Relaxed crystal structures

Sc3Mg2B4 (P-3m1), relaxed in r2SCAN:
{"group": "P-3m1", "cell": {"a": 3.164, "c": 14.971}, "sites": [["Sc", "1a", 0, 0, 0], ["Sc", "2c", 0, 0, 0.2311], ["B", "2d", "1/3", "2/3", 0.1189], ["B", "2d", "1/3", "2/3", 0.8814], ["Mg", "2d", "1/3", "2/3", 0.413]]}

Sc3MgB4F (P3m1), relaxed in r2SCAN:
{"group": "P3m1", "cell": {"a": 3.161, "c": 13.004}, "sites": [["Sc", "1a", 0, 0, 0], ["Sc", "1a", 0, 0, 0.2635], ["Sc", "1a", 0, 0, 0.7342], ["B", "1b", "1/3", "2/3", 0.1351], ["B", "1c", "2/3", "1/3", 0.1412], ["B", "1b", "1/3", "2/3", 0.8645], ["B", "1c", "2/3", "1/3", 0.865], ["F", "1b", "1/3", "2/3", 0.3715], ["Mg", "1b", "1/3", "2/3", 0.5324]]}

Sc3MgB4H (P3m1), relaxed in r2SCAN:
{"group": "P3m1", "cell": {"a": 3.163, "c": 12.567}, "sites": [["Sc", "1a", 0, 0, 0], ["Sc", "1a", 0, 0, 0.2767], ["Sc", "1a", 0, 0, 0.7239], ["B", "1b", "1/3", "2/3", 0.1395], ["B", "1c", "2/3", "1/3", 0.1409], ["B", "1b", "1/3", "2/3", 0.858], ["B", "1c", "2/3", "1/3", 0.8583], ["H", "1b", "1/3", "2/3", 0.3495], ["Mg", "1b", "1/3", "2/3", 0.5083]]}

Sc9Mg3B12F2 (P31m), relaxed in r2SCAN:
{"group": "P31m", "cell": {"a": 5.484, "c": 12.877}, "sites": [["Sc", "3c", 0.3329, 0, 0], ["Sc", "3c", 0.3352, 0, 0.2671], ["Sc", "3c", 0.3335, 0, 0.7318], ["B", "1a", 0, 0, 0.1379], ["B", "2b", "1/3", "2/3", 0.135], ["B", "3c", 0.6656, 0, 0.1411], ["B", "1a", 0, 0, 0.8625], ["B", "2b", "1/3", "2/3", 0.862], ["B", "3c", 0.6667, 0, 0.8624], ["F", "2b", "1/3", "2/3", 0.3687], ["Mg", "2b", "1/3", "2/3", 0.5264], ["Mg", "1a", 0, 0, 0.5184]]}

Sc6Mg2B8F (P-3m1), relaxed in r2SCAN:
{"group": "P-3m1", "cell": {"a": 3.153, "c": 25.084}, "sites": [["F", "1a", 0, 0, 0], ["Sc", "2d", "1/3", "2/3", 0.0649], ["Sc", "2d", "1/3", "2/3", 0.2005], ["Sc", "2d", "1/3", "2/3", 0.3384], ["B", "2c", 0, 0, 0.1308], ["B", "2d", "2/3", "1/3", 0.1279], ["B", "2c", 0, 0, 0.2713], ["B", "2d", "2/3", "1/3", 0.2718], ["Mg", "2d", "2/3", "1/3", 0.4477]]}

Sc6Mg2B8F (P3m1), relaxed in r2SCAN:
{"group": "P3m1", "cell": {"a": 3.159, "c": 25.444}, "sites": [["F", "1b", "1/3", "2/3", 0.9862], ["Sc", "1b", "1/3", "2/3", 0.07], ["Sc", "1b", "1/3", "2/3", 0.2056], ["Sc", "1b", "1/3", "2/3", 0.3417], ["Sc", "1c", "2/3", "1/3", 0.9296], ["Sc", "1c", "2/3", "1/3", 0.7954], ["Sc", "1c", "2/3", "1/3", 0.6594], ["B", "1a", 0, 0, 0.1367], ["B", "1c", "2/3", "1/3", 0.1367], ["B", "1a", 0, 0, 0.2761], ["B", "1c", "2/3", "1/3", 0.2763], ["B", "1a", 0, 0, 0.8672], ["B", "1b", "1/3", "2/3", 0.864], ["B", "1a", 0, 0, 0.7254], ["B", "1b", "1/3", "2/3", 0.7255], ["Mg", "1c", "2/3", "1/3", 0.449], ["Mg", "1b", "1/3", "2/3", 0.5518]]}

Sc10Mg5B12F3 (P31m), relaxed in r2SCAN:
{"group": "P31m", "cell": {"a": 5.459, "c": 16.067}, "sites": [["Sc", "3c", 0.3332, 0, 0], ["Sc", "3c", 0.3362, 0, 0.214], ["Sc", "3c", 0.3345, 0, 0.7841], ["B", "1a", 0, 0, 0.11], ["B", "2b", "1/3", "2/3", 0.1081], ["B", "3c", 0.6665, 0, 0.1136], ["B", "1a", 0, 0, 0.8902], ["B", "2b", "1/3", "2/3", 0.8896], ["B", "3c", 0.6671, 0, 0.8891], ["F", "2b", "1/3", "2/3", 0.2946], ["F", "1a", 0, 0, 0.3052], ["Mg", "2b", "1/3", "2/3", 0.4494], ["Sc", "1a", 0, 0, 0.437], ["Mg", "3c", 0.6704, 0, 0.6121]]}

Sc3Mg2B4F (P3m1), no spin, relaxed in r2SCAN:
{"group": "P3m1", "cell": {"a": 3.156, "c": 15.759}, "sites": [["Sc", "1a", 0, 0, 0], ["Sc", "1a", 0, 0, 0.218], ["Sc", "1a", 0, 0, 0.7803], ["B", "1b", "1/3", "2/3", 0.1112], ["B", "1c", "2/3", "1/3", 0.1162], ["B", "1b", "1/3", "2/3", 0.8881], ["B", "1c", "2/3", "1/3", 0.8872], ["F", "1b", "1/3", "2/3", 0.3051], ["Mg", "1b", "1/3", "2/3", 0.4419], ["Mg", "1c", "2/3", "1/3", 0.6074]]}

Sc6Mg2B8F (P3m1), relaxed in PBEsol:
{"group": "P3m1", "cell": {"a": 3.137, "c": 25.303}, "sites": [["Sc", "1a", 0, 0, 0], ["Sc", "1a", 0, 0, 0.1357], ["Sc", "1a", 0, 0, 0.2728], ["Sc", "1a", 0, 0, 0.4099], ["Sc", "1a", 0, 0, 0.544], ["B", "1b", "1/3", "2/3", 0.0656], ["B", "1c", "2/3", "1/3", 0.0658], ["B", "1b", "1/3", "2/3", 0.2039], ["B", "1c", "2/3", "1/3", 0.204], ["B", "1b", "1/3", "2/3", 0.3417], ["B", "1c", "2/3", "1/3", 0.3416], ["B", "1b", "1/3", "2/3", 0.4788], ["B", "1c", "2/3", "1/3", 0.481], ["F", "1b", "1/3", "2/3", 0.5995], ["Sc", "1b", "1/3", "2/3", 0.6827], ["Mg", "1a", 0, 0, 0.7863], ["Mg", "1b", "1/3", "2/3", 0.8918]]}

MgSc4N3F (P3m1), relaxed in r2SCAN:
{"group": "P3m1", "cell": {"a": 3.204, "c": 13.896}, "sites": [["Sc", "1a", 0, 0, 0], ["N", "1c", "2/3", "1/3", 0.0814], ["Sc", "1b", "1/3", "2/3", 0.1811], ["N", "1a", 0, 0, 0.2721], ["Sc", "1c", "2/3", "1/3", 0.3608], ["N", "1b", "1/3", "2/3", 0.4641], ["Sc", "1a", 0, 0, 0.5422], ["F", "1c", "2/3", "1/3", 0.631], ["Mg", "1c", "2/3", "1/3", 0.8051]]}

Sc15Mg6B18F2 (P31m), relaxed in r2SCAN:
{"group": "P31m", "cell": {"a": 5.485, "c": 21.69}, "sites": [["Sc", "3c", 0.3338, 0, 0], ["Sc", "3c", 0.3332, 0, 0.1609], ["Sc", "3c", 0.3332, 0, 0.3224], ["Sc", "3c", 0.3356, 0, 0.4814], ["B", "1a", 0, 0, 0.0788], ["B", "2b", "1/3", "2/3", 0.0787], ["B", "3c", 0.6668, 0, 0.0795], ["B", "1a", 0, 0, 0.2422], ["B", "2b", "1/3", "2/3", 0.242], ["B", "3c", 0.6664, 0, 0.2419], ["B", "1a", 0, 0, 0.4051], ["B", "2b", "1/3", "2/3", 0.4031], ["B", "3c", 0.6659, 0, 0.4063], ["F", "2b", "1/3", "2/3", 0.5409], ["Mg", "2b", "1/3", "2/3", 0.6352], ["Mg", "1a", 0, 0, 0.6295], ["Mg", "3c", 0.3285, 0, 0.7504], ["Sc", "1a", 0, 0, 0.8732], ["Sc", "2b", "1/3", "2/3", 0.872]]}

Sc24Mg8B32F3 (P3m1), relaxed in r2SCAN:
{"group": "P3m1", "cell": {"a": 6.319, "c": 25.305}, "sites": [["Sc", "1c", "2/3", "1/3", 0], ["Sc", "3d", 0.1666, 0.8334, 0.0003], ["Sc", "1c", "2/3", "1/3", 0.1383], ["Sc", "3d", 0.1667, 0.8333, 0.1384], ["Sc", "1c", "2/3", "1/3", 0.2773], ["Sc", "3d", 0.1667, 0.8333, 0.2774], ["Sc", "1c", "2/3", "1/3", 0.4159], ["Sc", "3d", 0.1665, 0.8335, 0.4163], ["Sc", "1c", "2/3", "1/3", 0.552], ["Sc", "3d", 0.167, 0.833, 0.5526], ["B", "1a", 0, 0, 0.068], ["B", "3d", 0.5, 0.5, 0.0679], ["B", "1b", "1/3", "2/3", 0.0686], ["B", "3d", 0.8333, 0.1667, 0.0685], ["B", "1a", 0, 0, 0.2079], ["B", "3d", 0.5, 0.5, 0.2079], ["B", "1b", "1/3", "2/3", 0.208], ["B", "3d", 0.8333, 0.1667, 0.2079], ["B", "1a", 0, 0, 0.3473], ["B", "3d", 0.5, 0.5, 0.3471], ["B", "1b", "1/3", "2/3", 0.3473], ["B", "3d", 0.8333, 0.1667, 0.347], ["B", "1a", 0, 0, 0.4868], ["B", "3d", 0.5003, 0.4997, 0.4855], ["B", "1b", "1/3", "2/3", 0.4881], ["B", "3d", 0.833, 0.167, 0.4881], ["F", "3d", 0.4947, 0.5053, 0.6046], ["Mg", "3d", 0.5007, 0.4993, 0.6862], ["Mg", "1a", 0, 0, 0.6807], ["Mg", "1c", "2/3", "1/3", 0.7864], ["Mg", "3d", 0.1649, 0.8351, 0.7857], ["Sc", "1a", 0, 0, 0.8922], ["Sc", "3d", 0.4995, 0.5005, 0.8898]]}

Sc24Mg8B32F3 (P3m1), relaxed in r2SCAN:
{"group": "P3m1", "cell": {"a": 3.159, "c": 101.358}, "sites": [["Sc", "1a", 0, 0, 0], ["Sc", "1a", 0, 0, 0.0341], ["Sc", "1a", 0, 0, 0.0678], ["B", "1b", "1/3", "2/3", 0.0166], ["B", "1c", "2/3", "1/3", 0.0166], ["B", "1b", "1/3", "2/3", 0.0513], ["B", "1c", "2/3", "1/3", 0.0522], ["F", "1b", "1/3", "2/3", 0.0819], ["Sc", "1b", "1/3", "2/3", 0.1031], ["Sc", "1b", "1/3", "2/3", 0.1371], ["Sc", "1b", "1/3", "2/3", 0.1713], ["B", "1a", 0, 0, 0.1198], ["B", "1c", "2/3", "1/3", 0.1198], ["B", "1a", 0, 0, 0.1549], ["B", "1c", "2/3", "1/3", 0.1548], ["Mg", "1a", 0, 0, 0.1981], ["Mg", "1b", "1/3", "2/3", 0.2239], ["Sc", "1a", 0, 0, 0.2508], ["Sc", "1a", 0, 0, 0.2849], ["Sc", "1a", 0, 0, 0.3186], ["B", "1b", "1/3", "2/3", 0.2674], ["B", "1c", "2/3", "1/3", 0.2674], ["B", "1b", "1/3", "2/3", 0.3022], ["B", "1c", "2/3", "1/3", 0.303], ["F", "1b", "1/3", "2/3", 0.3328], ["Sc", "1b", "1/3", "2/3", 0.3539], ["Sc", "1b", "1/3", "2/3", 0.3879], ["Sc", "1b", "1/3", "2/3", 0.4221], ["B", "1a", 0, 0, 0.3706], ["B", "1c", "2/3", "1/3", 0.3706], ["B", "1a", 0, 0, 0.4057], ["B", "1c", "2/3", "1/3", 0.4056], ["Mg", "1a", 0, 0, 0.4491], ["Mg", "1b", "1/3", "2/3", 0.4751], ["Sc", "1a", 0, 0, 0.5021], ["Sc", "1a", 0, 0, 0.5363], ["Sc", "1a", 0, 0, 0.5699], ["B", "1b", "1/3", "2/3", 0.5187], ["B", "1c", "2/3", "1/3", 0.5187], ["B", "1b", "1/3", "2/3", 0.5535], ["B", "1c", "2/3", "1/3", 0.5543], ["F", "1b", "1/3", "2/3", 0.5841], ["Sc", "1b", "1/3", "2/3", 0.6052], ["Sc", "1b", "1/3", "2/3", 0.6392], ["Sc", "1b", "1/3", "2/3", 0.6734], ["B", "1a", 0, 0, 0.6219], ["B", "1c", "2/3", "1/3", 0.6219], ["B", "1a", 0, 0, 0.657], ["B", "1c", "2/3", "1/3", 0.6569], ["Mg", "1a", 0, 0, 0.7004], ["Mg", "1b", "1/3", "2/3", 0.7264], ["Sc", "1a", 0, 0, 0.7534], ["Sc", "1a", 0, 0, 0.7875], ["Sc", "1a", 0, 0, 0.8217], ["B", "1b", "1/3", "2/3", 0.77], ["B", "1c", "2/3", "1/3", 0.77], ["B", "1b", "1/3", "2/3", 0.8051], ["B", "1c", "2/3", "1/3", 0.8051], ["Mg", "1b", "1/3", "2/3", 0.8492], ["Sc", "1a", 0, 0, 0.8766], ["Sc", "1a", 0, 0, 0.9108], ["Sc", "1a", 0, 0, 0.9449], ["B", "1b", "1/3", "2/3", 0.8932], ["B", "1c", "2/3", "1/3", 0.8933], ["B", "1b", "1/3", "2/3", 0.9283], ["B", "1c", "2/3", "1/3", 0.9283], ["Mg", "1b", "1/3", "2/3", 0.9724]]}
